Relaxed surfaces of V3C2H (R-3m)

Miller indices refer to the conventional cell with roughly a = 2.9 Å, c = 20.7 Å. A slab's termination, or an adsorbate's site, needn't be the most stable one. Unless it was free, the lattice is the bulk crystal's, which may come from another functional.

A (01-15) slab (20 C, 10 H and 30 V atoms), relaxed in PBEsol:
60
Lattice="2.8901 0 0 0 16.2046 0 0 0 25.2883" pbc="T T F"
H 0 16.2 7.591
H 0 8.709 7.651
C 1.445 5.706 8.169
C 1.445 2.781 8.346
V 0 7.026 8.319
C 0 13.866 8.268
V 1.445 15.199 8.344
C 0 10.95 8.39
V 0 4.269 8.47
V 1.445 12.419 8.514
V 0 1.482 8.609
V 1.445 9.59 8.582
H 1.445 7.592 9.496
V 1.445 5.778 10.294
V 0 13.916 10.346
C 0 4.393 10.393
C 1.445 12.522 10.431
V 1.445 2.94 10.524
V 0 11.061 10.533
C 0 1.451 10.557
C 1.445 9.598 10.552
V 1.445 0.086 10.726
V 0 8.225 10.727
H 0 6.327 11.607
H 1.445 14.459 11.619
V 0 4.478 12.386
V 1.445 12.587 12.421
V 0 1.659 12.644
C 1.445 3.116 12.552
V 1.445 9.762 12.644
C 0 11.224 12.566
C 1.445 0.202 12.737
C 0 8.299 12.722
V 1.445 6.936 12.868
V 0 15.045 12.903
H 1.445 5.064 13.669
H 0 13.196 13.682
V 1.445 3.232 14.562
V 0 11.298 14.561
C 0 1.868 14.731
C 1.445 9.925 14.736
V 1.445 0.379 14.764
V 0 8.462 14.756
V 0 5.608 14.942
C 1.445 7.001 14.857
C 0 15.13 14.896
V 1.445 13.745 14.994
H 1.445 11.931 15.792
V 0 1.836 16.679
V 1.445 9.933 16.706
V 1.445 7.105 16.774
V 0 15.254 16.818
C 1.445 0.538 16.943
V 1.445 4.324 16.944
C 0 8.573 16.898
C 0 5.657 17.021
V 0 12.498 16.969
C 1.445 13.817 17.119
H 0 10.814 17.637
H 0 3.323 17.697

A (01-15) slab (10 C, 5 H and 15 V atoms), relaxed in PBEsol with the first 12 atoms held:
30
Lattice="2.8901 0 0 1.445 8.1023 0 0 0 24.4592" pbc="T T F"
H 1.445 5.066 10.742
V 1.445 3.206 11.571
C 2.89 1.84 11.724
V 1.445 0.371 11.815
C 1.445 7.004 11.906
V 2.89 5.638 12.059
H 2.89 3.778 12.888
V 2.89 1.917 13.717
C 1.445 0.551 13.87
V 1.445 7.184 13.961
C 2.89 5.716 14.052
V 1.445 4.349 14.204
H 2.89 6.833 6.771
C 2.889 4.477 7.421
C 2.89 1.533 7.528
V 1.444 5.819 7.51
V 1.445 3.036 7.665
V 1.445 0.229 7.778
V 2.889 4.515 9.497
C 1.445 3.126 9.586
C 1.445 0.175 9.725
V 2.89 1.665 9.704
V 1.447 6.907 9.888
H 1.445 2.526 14.996
V 1.445 0.588 15.862
V 2.89 5.878 15.989
C 1.445 7.335 16.083
V 2.89 3.119 16.162
C 1.445 4.434 16.313
H 2.89 1.439 16.815

A (0001) slab (4 C, 2 H and 6 V atoms), relaxed in PBEsol with the first 4 atoms held:
12
Lattice="2.8901 0 0 -1.445 2.5029 0 0 0 27.2839" pbc="T T F"
C 0 1.669 11.965
V 0 0 13.058
H 0 1.669 14.226
V 1.445 0.834 15.394
H 0 0 7.341
V 0 1.669 8.423
C 0 0 9.536
V 1.445 0.834 10.757
C 0 1.669 16.489
V 0 0 17.679
C 1.445 0.834 18.954
V 0 1.669 19.926

A (01-18) slab (12 C, 6 H and 18 V atoms), relaxed in PBEsol:
36
Lattice="2.8901 0 0 0 9.6329 0 0 0 24.3714" pbc="T T F"
C 1.445 4.758 7.331
V 0 3.482 7.389
H 0 1.115 7.806
V 0 6.187 7.808
C 1.445 7.641 7.813
V 0 8.904 8.215
V 1.445 1.572 9.057
C 0 2.985 9.234
V 1.445 4.44 9.522
H 1.445 9.227 9.484
C 0 5.885 9.72
V 1.445 7.263 9.913
V 0 9.503 10.902
C 1.445 1.237 11.021
V 0 2.686 11.267
H 0 7.493 11.314
C 1.445 4.138 11.507
V 0 5.514 11.679
V 1.445 7.778 12.692
C 0 9.154 12.865
V 1.445 0.973 13.105
H 1.445 5.798 13.058
C 0 2.421 13.351
V 1.445 3.788 13.469
V 0 6.028 14.458
C 1.445 7.406 14.652
V 0 8.852 14.85
H 0 4.064 14.888
C 1.445 0.673 15.138
V 0 2.086 15.315
V 1.445 4.388 16.156
H 1.445 2.544 16.565
C 0 5.651 16.559
V 1.445 7.105 16.563
V 1.445 0.176 16.982
C 0 8.533 17.041

A (0 1 -1 11) slab (28 C, 14 H and 42 V atoms), relaxed in PBEsol:
84
Lattice="2.8901 0 0 0 23.0188 0 0 0 25.2847" pbc="T T F"
V 0 2.948 7.373
H 1.445 12.433 7.387
C 1.445 4.206 7.538
V 1.445 14.409 7.468
C 0 15.692 7.579
V 0 5.541 8.228
V 1.445 17.027 8.271
C 1.445 6.963 8.458
C 0 18.461 8.5
V 1.445 0.809 8.842
V 0 12.401 8.782
H 0 9.999 8.983
H 1.445 21.535 8.976
C 0 2.093 9.106
V 0 8.135 9.071
V 1.445 19.646 9.096
C 1.445 13.684 9.235
V 1.445 3.513 9.642
V 0 15.06 9.713
C 0 4.909 10.061
C 1.445 16.45 10.125
V 1.445 10.3 10.264
V 0 21.786 10.281
H 1.445 8.257 10.36
H 0 19.768 10.391
V 1.445 6.246 10.467
V 0 17.774 10.521
C 0 11.65 10.636
C 1.445 0.128 10.656
V 0 1.523 11.125
V 1.445 13.028 11.159
C 1.445 2.918 11.57
C 0 14.436 11.624
V 0 8.318 11.789
V 1.445 19.824 11.833
V 0 4.253 11.944
H 0 6.25 11.888
H 1.445 17.78 11.941
V 1.445 15.773 12.009
C 1.445 9.656 12.143
C 0 21.157 12.173
V 0 11.045 12.642
V 1.445 22.554 12.642
C 0 0.932 13.112
C 1.445 12.434 13.142
H 1.445 4.309 13.344
V 1.445 6.316 13.276
V 0 17.836 13.341
H 0 15.839 13.397
V 1.445 2.265 13.451
V 0 13.772 13.495
C 0 7.653 13.66
C 1.445 19.171 13.715
V 1.445 9.061 14.126
V 0 20.566 14.16
C 0 10.439 14.649
C 1.445 21.962 14.628
V 0 4.316 14.764
V 1.445 15.844 14.818
H 0 2.321 14.893
H 1.445 13.832 14.924
V 0 0.303 15.004
V 1.445 11.79 15.02
C 1.445 5.64 15.16
C 0 17.18 15.223
V 0 7.029 15.572
V 1.445 18.577 15.642
C 1.445 8.405 16.049
V 1.445 2.443 16.189
V 0 13.955 16.213
C 0 19.996 16.179
H 1.445 0.554 16.308
H 0 12.09 16.301
V 1.445 21.28 16.443
V 0 9.688 16.502
C 0 3.629 16.785
C 1.445 15.126 16.827
V 1.445 5.062 17.014
V 0 16.548 17.056
C 0 6.398 17.705
C 1.445 17.883 17.746
V 1.445 7.68 17.816
H 1.445 9.656 17.898
V 0 19.142 17.912
